Relaxed surfaces of SiNi2Zn3 (Fd-3m)

Miller indices refer to the conventional cell with roughly a = 10.7 Å. A slab's termination, or an adsorbate's site, needn't be the most stable one. Unless it was free, the lattice is the bulk crystal's, which may come from another functional.

A (100) slab (16 Ni, 8 Si and 24 Zn atoms), relaxed in r2SCAN with the first 19 atoms held:
48
Lattice="7.4893 0 0 0 7.4893 0 0 0 23.9073" pbc="T T F"
Ni 0.579 0 9.888
Ni 3.165 0 9.888
Si 1.872 1.872 10.298
Si 1.872 5.617 10.298
Ni 0.579 3.745 10.707
Ni 3.165 3.745 10.707
Zn 5.617 3.745 10.957
Zn 4.214 1.403 11.622
Zn 7.02 1.403 11.622
Zn 4.214 6.087 11.622
Zn 7.02 6.087 11.622
Zn 1.872 0 12.286
Ni 1.872 2.452 12.536
Ni 1.872 5.038 12.536
Si 0 3.745 12.945
Si 3.745 3.745 12.945
Ni 5.617 2.452 13.355
Ni 5.617 5.038 13.355
Zn 5.617 0 13.605
Ni 5.617 1.245 7.411
Zn 5.617 3.745 7.424
Ni 5.617 6.244 7.411
Si 0.004 0 7.567
Si 3.741 0 7.567
Ni 1.872 1.252 8.063
Ni 1.872 6.238 8.063
Zn 1.872 3.745 8.238
Zn 4.056 2.317 8.889
Zn 7.178 2.317 8.889
Zn 4.056 5.172 8.889
Zn 7.178 5.172 8.889
Zn 5.617 0 9.69
Zn 0.418 1.356 14.175
Zn 3.327 1.356 14.175
Zn 0.418 6.133 14.175
Zn 3.327 6.133 14.175
Zn 1.872 3.745 14.86
Ni 4.363 3.745 15.207
Ni 6.871 3.745 15.207
Si 5.617 1.863 15.718
Si 5.617 5.626 15.718
Ni 4.336 0 15.99
Ni 6.898 0 15.99
Zn 1.872 0 16.534
Zn 0.576 2.188 16.673
Zn 3.168 2.188 16.673
Zn 0.576 5.301 16.673
Zn 3.168 5.301 16.673

A (100) slab (16 Ni, 8 Si and 24 Zn atoms), relaxed in r2SCAN with the first 20 atoms held:
48
Lattice="7.4893 0 0 0 7.4893 0 0 0 24.5715" pbc="T T F"
Zn 1.872 0 10.302
Ni 1.872 2.452 10.552
Ni 1.872 5.038 10.552
Si 0 3.745 10.962
Si 3.745 3.745 10.962
Ni 5.617 2.452 11.372
Ni 5.617 5.038 11.372
Zn 5.617 0 11.622
Zn 0.47 1.403 12.286
Zn 3.275 1.403 12.286
Zn 0.47 6.087 12.286
Zn 3.275 6.087 12.286
Zn 1.872 3.745 12.95
Ni 4.324 3.745 13.2
Ni 6.91 3.745 13.2
Si 5.617 1.872 13.61
Si 5.617 5.617 13.61
Ni 4.324 0 14.019
Ni 6.91 0 14.019
Zn 1.872 0 14.269
Zn 4.341 5.309 7.316
Zn 6.893 5.309 7.316
Zn 5.617 0.012 7.884
Ni 0.617 7.422 8.009
Ni 3.128 7.422 8.009
Si 1.872 5.55 8.106
Si 1.872 1.82 8.251
Ni 0.632 3.719 8.717
Ni 3.112 3.719 8.717
Zn 5.617 3.671 8.874
Zn 4.212 1.502 9.527
Zn 7.022 1.502 9.527
Zn 4.133 6.132 9.806
Zn 7.101 6.132 9.806
Zn 0.516 2.262 14.782
Zn 3.228 2.262 14.782
Zn 0.354 5.124 15.062
Zn 3.39 5.124 15.062
Zn 5.617 3.749 15.586
Ni 5.617 6.228 15.839
Ni 5.617 1.212 15.87
Si 0.014 7.456 16.353
Si 3.73 7.456 16.353
Ni 1.872 1.312 16.645
Ni 1.872 6.247 16.561
Zn 1.872 3.774 16.745
Zn 4.037 2.426 17.217
Zn 7.197 2.426 17.217

A (111) slab (16 Ni, 8 Si and 24 Zn atoms), relaxed in r2SCAN with the first 20 atoms held:
48
Lattice="7.4893 0 0 -3.7447 6.4859 0 0 0 25.8291" pbc="T T F"
Ni -1.872 5.405 10.867
Zn 4.214 0.271 11.195
Zn 7.02 0.271 11.195
Zn 5.617 2.701 11.195
Ni 0.579 2.497 11.34
Ni 3.165 2.497 11.34
Ni 1.872 4.736 11.34
Zn 1.872 0.539 12.724
Zn -0.47 4.595 12.724
Zn 4.214 4.595 12.724
Si 1.872 3.243 13.105
Zn -0.47 1.891 13.486
Zn 4.214 1.891 13.486
Zn 1.872 5.947 13.486
Ni 1.872 1.75 14.87
Ni 0.579 3.989 14.87
Ni 3.165 3.989 14.87
Zn -1.872 3.785 15.015
Zn -3.275 6.215 15.015
Zn -0.47 6.215 15.015
Si -1.872 5.405 6.965
Zn 1.872 1.446 7.522
Zn 0.317 4.141 7.522
Zn 3.428 4.141 7.522
Zn -0.543 1.848 8.807
Zn 4.288 1.848 8.807
Ni -1.872 3.91 8.769
Zn 1.872 6.032 8.807
Ni -3.167 6.153 8.769
Ni -0.578 6.153 8.769
Ni 1.872 3.243 9.178
Si 1.872 1.077 10.088
Si -0.003 4.326 10.088
Si 3.748 4.326 10.088
Ni 5.617 1.081 15.321
Si -0.018 2.152 16.107
Si 3.763 2.152 16.107
Si 1.872 5.426 16.107
Ni 1.872 3.243 16.963
Ni 4.351 0.35 17.435
Ni 6.883 0.35 17.435
Ni 5.617 2.542 17.435
Zn 1.872 0.436 17.467
Zn -0.558 4.646 17.467
Zn 4.303 4.646 17.467
Zn 0.299 2.335 18.616
Zn 3.446 2.335 18.616
Zn 1.872 5.06 18.616

A (311) slab (32 Ni, 16 Si and 48 Zn atoms), relaxed in r2SCAN with the first 33 atoms held:
96
Lattice="7.4893 0 0 -3.7447 12.4196 0 0 0 26.5522" pbc="T T F"
Ni 1.872 7.688 11.6
Zn 0.47 11.715 11.581
Zn 3.275 11.715 11.581
Si 1.872 2.823 11.78
Si 0 9.032 11.78
Si 3.745 9.032 11.78
Zn -0.47 6.35 11.979
Zn 4.214 6.35 11.979
Ni -1.872 10.377 11.961
Ni 1.872 10.027 12.702
Zn 1.872 0.281 12.78
Zn -0.47 1.833 12.777
Zn 4.214 1.833 12.777
Ni 0.579 4.342 12.949
Ni 3.165 4.342 12.949
Zn 5.617 4.235 13.175
Si 1.872 6.21 13.377
Zn -1.872 8.185 13.579
Ni 0.579 8.078 13.805
Ni 3.165 8.078 13.805
Zn -0.47 10.586 13.976
Zn 4.214 10.586 13.976
Zn 1.872 12.138 13.974
Ni 1.872 2.392 14.052
Ni 5.617 2.043 14.793
Zn -0.47 6.07 14.775
Zn 4.214 6.07 14.775
Si 0 3.387 14.974
Si 3.745 3.387 14.974
Si 1.872 9.597 14.974
Zn 0.47 0.704 15.173
Zn 3.275 0.704 15.173
Ni 1.872 4.731 15.154
Si 5.618 5.19 7.124
Zn 1.873 6.954 7.369
Ni -0.571 6.936 7.531
Ni 4.318 6.936 7.532
Zn 0.583 9.222 7.704
Zn 3.164 9.223 7.703
Ni 5.618 1.278 7.849
Zn -1.873 10.982 7.772
Zn 0.503 4.85 8.218
Zn 3.243 4.85 8.218
Ni 1.873 0.871 8.429
Si -1.871 8.5 8.432
Si 0.002 2.214 8.538
Si 3.743 2.213 8.537
Zn 0.471 11.904 8.579
Zn 3.274 11.903 8.578
Ni 5.617 3.596 8.675
Ni 1.873 3.214 9.408
Zn 5.618 5.874 9.655
Zn 0.414 7.42 9.688
Zn 3.331 7.421 9.688
Ni -0.592 9.966 9.765
Ni 4.336 9.966 9.765
Zn 1.872 9.95 10.003
Si -1.872 11.874 10.224
Zn 5.617 1.361 10.382
Ni 0.587 1.323 10.63
Ni 3.159 1.324 10.63
Zn -0.441 3.779 10.733
Zn 4.185 3.781 10.732
Zn 1.871 5.33 10.763
Ni -1.873 8.041 10.795
Ni 5.617 4.381 15.983
Zn 1.873 7.092 15.957
Zn -0.471 8.625 15.999
Zn 4.216 8.626 15.998
Ni 0.572 11.087 16.141
Ni 3.172 11.087 16.141
Zn -1.873 11.032 16.384
Si 5.617 0.534 16.531
Zn 1.872 2.44 16.78
Ni -0.586 2.449 16.999
Ni 4.33 2.448 17
Zn 0.401 4.997 17.045
Zn 3.343 4.996 17.044
Zn -1.873 6.529 17.244
Ni 1.872 9.209 17.293
Ni -1.873 8.765 18.047
Zn 0.461 0.47 18.158
Zn 3.282 0.47 18.159
Si -0.009 10.125 18.251
Si 3.753 10.125 18.251
Ni 1.871 11.503 18.314
Si 5.617 3.872 18.351
Zn 0.457 7.54 18.391
Zn 3.288 7.54 18.391
Ni -1.873 11.107 18.901
Zn 5.616 1.394 18.995
Zn 0.572 3.248 19.072
Zn 3.171 3.248 19.071
Ni -0.611 5.512 19.153
Ni 4.354 5.512 19.152
Zn 1.872 5.513 19.341

A (331) slab (40 Ni, 20 Si and 60 Zn atoms), relaxed in r2SCAN with the first 43 atoms held:
120
Lattice="7.4893 0 0 3.7447 16.3226 0 0 0 26.0423" pbc="T T F"
Zn 4.214 10.417 10.839
Zn 7.02 10.417 10.839
Zn 3.275 5.047 11.139
Zn 7.959 5.047 11.139
Zn 9.362 15.247 11.141
Ni 4.324 15.003 11.199
Ni 6.91 15.003 11.199
Zn 5.617 12.669 11.749
Ni 5.617 1.554 11.85
Ni 1.872 6.975 11.763
Si 5.617 3.866 11.9
Ni 1.872 0.757 12.038
Ni 5.617 6.177 11.951
Zn 9.362 11.385 12.052
Ni 3.165 9.051 12.602
Ni 8.069 9.051 12.602
Zn 3.275 2.685 12.661
Zn 7.959 2.685 12.661
Zn 5.617 8.808 12.659
Zn 3.275 13.638 12.962
Zn 7.959 13.638 12.962
Si 3.745 6.873 13.115
Si 7.489 6.873 13.115
Si 5.617 15.034 13.115
Zn 4.214 0.108 13.269
Zn 7.02 0.108 13.269
Ni 4.324 4.694 13.629
Ni 6.91 4.694 13.629
Zn 1.872 4.938 13.571
Zn 4.214 11.06 13.569
Zn 7.02 11.06 13.569
Zn 5.617 2.36 14.179
Ni 5.617 12.988 14.193
Ni 1.872 7.568 14.28
Si 9.362 9.879 14.33
Ni 9.362 12.191 14.381
Zn 1.872 1.076 14.481
Ni 5.617 6.77 14.468
Ni 4.324 15.065 15.032
Ni 6.91 15.065 15.032
Zn 4.214 8.699 15.091
Zn 7.02 8.699 15.091
Zn 9.362 14.821 15.089
Ni 1.872 6.009 7.128
Si 9.362 8.178 7.073
Ni 9.362 10.445 7.222
Ni 5.617 5.057 7.339
Zn 5.617 15.399 7.333
Zn 4.206 6.985 7.707
Zn 7.028 6.985 7.707
Zn 9.362 13.137 7.783
Ni 4.334 13.36 7.895
Ni 6.9 13.36 7.895
Si 5.617 3.006 8.112
Zn 0.466 1.665 8.233
Zn 3.279 1.665 8.233
Zn 3.295 4.389 8.241
Zn 7.939 4.389 8.241
Si 3.721 11.225 8.187
Si 7.513 11.225 8.187
Zn 8.063 15.414 8.448
Zn 10.66 15.414 8.448
Zn 5.617 9.177 8.672
Ni 3.199 9.038 8.752
Ni 8.035 9.038 8.752
Ni 5.617 1.032 9.234
Ni 5.617 11.748 9.342
Zn 1.872 6.688 9.37
Ni 1.872 0.123 9.551
Si 5.617 14.075 9.567
Zn 5.617 5.315 9.676
Ni 9.362 11.046 9.668
Ni 4.338 3.05 10.153
Ni 6.896 3.05 10.153
Zn 3.252 13.001 10.241
Zn 7.982 13.001 10.241
Zn 1.872 2.871 10.256
Zn 4.218 7.627 10.532
Zn 7.016 7.627 10.532
Si 3.771 0.841 10.67
Si 7.463 0.841 10.67
Si 9.362 9.001 10.67
Zn 3.27 3.334 15.394
Zn 7.964 3.334 15.394
Si 5.617 4.752 15.593
Si 3.72 12.9 15.566
Si 7.514 12.9 15.566
Zn 3.294 6.111 15.656
Zn 7.94 6.111 15.656
Zn 4.224 0.78 15.948
Zn 7.01 0.78 15.948
Zn 5.617 10.851 15.973
Ni 3.142 10.688 16.072
Ni 8.092 10.688 16.072
Zn 9.362 8.435 16.514
Ni 5.617 2.704 16.642
Ni 5.617 13.603 16.698
Si 5.617 15.98 16.667
Ni 1.872 1.96 16.828
Ni 9.362 12.705 16.989
Zn 5.617 6.958 17.167
Ni 4.286 4.703 17.438
Ni 6.948 4.703 17.438
Zn 1.872 4.445 17.759
Zn 8.034 14.629 17.777
Zn 10.689 14.629 17.777
Zn 4.226 9.202 17.854
Zn 7.008 9.202 17.854
Si 3.763 2.586 18.009
Si 7.471 2.586 18.009
Zn 4.229 12.007 17.987
Zn 7.005 12.007 17.987
Si 9.362 10.745 18.138
Ni 0.557 0.437 18.3
Ni 3.188 0.437 18.3
Zn 3.186 6.705 18.291
Zn 8.048 6.705 18.291
Zn 5.617 0.563 18.363
Ni 9.362 8.678 18.827
Zn 5.617 14.747 18.896

A (211) slab (40 Ni, 20 Si and 60 Zn atoms), relaxed in r2SCAN with the first 46 atoms held:
120
Lattice="7.4893 0 0 0 18.345 0 0 0 24.7899" pbc="T T F"
Zn 4.214 4.205 10.504
Zn 7.02 4.205 10.504
Zn 4.214 17.964 10.504
Zn 7.02 17.964 10.504
Ni 4.324 10.465 10.568
Ni 6.91 10.465 10.568
Ni 1.872 16.58 10.645
Zn 1.872 5.734 10.772
Zn 1.872 10.32 10.772
Si 1.872 3.058 11.314
Ni 5.617 8.353 11.314
Si 5.617 12.23 11.314
Ni 5.617 16.107 11.314
Zn 1.872 0.381 11.856
Zn 1.872 14.14 11.856
Ni 1.872 7.88 11.983
Zn 4.214 1.91 12.124
Zn 7.02 1.91 12.124
Zn 4.214 6.496 12.124
Zn 7.02 6.496 12.124
Ni 4.324 13.995 12.06
Ni 6.91 13.995 12.06
Si 0 9.173 12.395
Si 3.745 9.173 12.395
Ni 0.579 4.35 12.729
Ni 3.165 4.35 12.729
Zn 0.47 11.849 12.666
Zn 3.275 11.849 12.666
Zn 0.47 16.435 12.666
Zn 3.275 16.435 12.666
Ni 5.617 10.465 12.807
Zn 5.617 4.205 12.934
Zn 5.617 17.964 12.934
Ni 1.872 2.238 13.476
Si 1.872 6.115 13.476
Ni 1.872 9.992 13.476
Si 5.617 15.288 13.476
Zn 5.617 8.025 14.018
Zn 5.617 12.611 14.018
Ni 5.617 1.765 14.145
Ni 0.579 7.88 14.222
Ni 3.165 7.88 14.222
Zn 0.47 0.381 14.286
Zn 3.275 0.381 14.286
Zn 0.47 14.14 14.286
Zn 3.275 14.14 14.286
Si 5.617 6.234 7.177
Ni 5.617 2.178 7.256
Zn 1.872 7.891 7.743
Zn 4.236 0.267 7.78
Zn 6.998 0.267 7.78
Ni 1.872 1.791 7.763
Zn 1.872 12.401 7.809
Ni 4.319 7.899 7.871
Ni 6.915 7.899 7.871
Zn 4.07 14.087 7.94
Zn 7.164 14.087 7.94
Si 3.757 3.032 8.053
Si 7.477 3.032 8.053
Zn 0.478 5.69 8.217
Zn 3.267 5.69 8.217
Zn 0.537 10.226 8.275
Zn 3.207 10.226 8.275
Zn 5.617 16.393 8.267
Ni 5.617 4.379 8.433
Ni 0.573 16.48 8.451
Ni 3.171 16.48 8.451
Zn 5.617 11.904 8.624
Si 5.617 9.33 8.982
Si 1.872 18.267 8.96
Ni 1.872 3.883 9.111
Ni 1.872 14.46 9.082
Zn 5.617 1.905 9.755
Zn 5.617 6.493 9.757
Ni 0.609 1.736 9.925
Ni 3.135 1.736 9.925
Ni 5.617 14.034 9.889
Zn 0.424 8.046 10.042
Zn 3.321 8.046 10.042
Zn 0.489 12.6 10.051
Zn 3.256 12.6 10.051
Si 0.012 15.303 10.241
Si 3.733 15.303 10.241
Si 0.027 3.001 14.558
Si 3.717 3.001 14.558
Zn 4.155 10.296 14.734
Zn 7.079 10.296 14.734
Zn 4.208 5.763 14.76
Zn 7.026 5.763 14.76
Ni 4.338 16.595 14.876
Ni 6.896 16.595 14.876
Ni 1.872 4.31 14.953
Zn 1.872 16.44 15.051
Zn 1.872 11.824 15.197
Ni 5.617 3.913 15.445
Ni 5.617 14.47 15.659
Si 5.617 0.074 15.789
Si 1.872 8.998 15.811
Zn 1.872 6.449 16.175
Ni 1.872 13.958 16.302
Ni 4.349 1.888 16.439
Ni 6.885 1.888 16.439
Zn 1.872 1.944 16.494
Zn 4.285 8.128 16.529
Zn 6.949 8.128 16.529
Zn 4.165 12.645 16.455
Zn 7.069 12.645 16.455
Si 0.018 15.25 16.775
Si 3.727 15.25 16.775
Zn 0.366 4.256 16.914
Zn 3.378 4.256 16.914
Ni 0.592 10.464 16.87
Ni 3.153 10.464 16.87
Zn 5.617 10.477 17.014
Ni 5.617 16.528 16.998
Zn 0.49 18.074 17.012
Zn 3.254 18.074 17.012
Zn 5.617 5.917 17.051
Ni 1.872 16.159 17.531
Si 5.617 3.378 17.703

A (100) slab (32 Ni, 16 Si and 48 Zn atoms), relaxed in r2SCAN:
96
Lattice="10.5915 0 0 0 10.5915 0 0 0 24.5715" pbc="T T F"
Zn 1.486 0.677 7.244
Zn 1.162 7.266 7.244
Zn 9.914 9.106 7.244
Zn 3.325 9.429 7.244
Zn 3.922 1.274 7.837
Zn 9.318 6.67 7.837
Ni 2.162 3.033 8.011
Ni 0.486 4.91 8.011
Ni 7.558 8.43 8.011
Ni 5.681 10.105 8.011
Si 7.891 0.049 8.194
Si 10.543 2.7 8.194
Si 2.696 5.243 8.194
Si 5.348 7.895 8.194
Ni 10.132 0.459 8.695
Ni 8.375 2.217 8.709
Ni 4.864 5.727 8.709
Ni 3.107 7.484 8.695
Zn 6.62 3.972 8.837
Zn 1.324 9.268 9.078
Zn 6.005 1.447 9.444
Zn 4.095 3.357 9.444
Zn 9.144 4.587 9.444
Zn 7.235 6.497 9.444
Zn 1.949 1.398 9.799
Zn 0.699 6.546 9.799
Zn 9.193 8.642 9.799
Zn 4.046 9.893 9.799
Zn 1.324 3.972 10.322
Zn 6.62 9.268 10.322
Ni 8.346 0.404 10.544
Ni 10.187 2.245 10.544
Ni 3.052 5.698 10.544
Ni 4.893 7.539 10.544
Si 7.925 2.666 10.889
Si 5.314 5.278 10.889
Si 10.581 0.01 10.954
Si 2.658 7.933 10.954
Ni 5.692 3.044 11.367
Ni 7.548 4.9 11.367
Ni 0.42 8.364 11.422
Ni 2.228 10.171 11.422
Zn 3.964 1.316 11.636
Zn 9.275 6.627 11.636
Zn 6.572 0.664 12.207
Zn 3.312 3.924 12.207
Zn 9.927 4.02 12.207
Zn 6.668 7.279 12.207
Zn 1.276 1.984 12.364
Zn 1.372 5.96 12.364
Zn 4.632 9.219 12.364
Zn 8.608 9.316 12.364
Zn 9.26 1.331 12.936
Zn 3.979 6.612 12.936
Ni 7.523 3.068 13.149
Ni 5.716 4.875 13.149
Ni 2.252 8.34 13.204
Ni 0.396 10.195 13.204
Si 5.285 2.637 13.618
Si 7.954 5.306 13.618
Si 0.018 7.962 13.682
Si 2.63 10.573 13.682
Ni 4.892 0.403 14.028
Ni 3.05 2.244 14.028
Ni 10.189 5.7 14.028
Ni 8.348 7.541 14.028
Zn 1.324 3.972 14.25
Zn 6.62 9.268 14.25
Zn 7.245 1.25 14.772
Zn 9.342 3.347 14.772
Zn 3.898 4.597 14.772
Zn 5.994 6.694 14.772
Zn 0.709 1.201 15.127
Zn 1.939 6.743 15.127
Zn 3.849 8.652 15.127
Zn 9.391 9.883 15.127
Zn 6.62 3.972 15.493
Zn 1.324 9.268 15.734
Ni 3.079 0.431 15.862
Ni 4.837 2.189 15.877
Ni 8.403 5.755 15.877
Ni 10.16 7.512 15.862
Si 2.595 2.599 16.377
Si 0.052 5.344 16.377
Si 7.992 7.996 16.377
Si 5.247 10.539 16.377
Ni 0.385 3.134 16.561
Ni 2.263 4.809 16.561
Ni 5.782 8.329 16.561
Ni 7.457 10.206 16.561
Zn 9.217 1.374 16.734
Zn 4.022 6.57 16.734
Zn 6.782 1.97 17.327
Zn 8.621 3.81 17.327
Zn 4.618 4.134 17.327
Zn 6.458 5.973 17.327
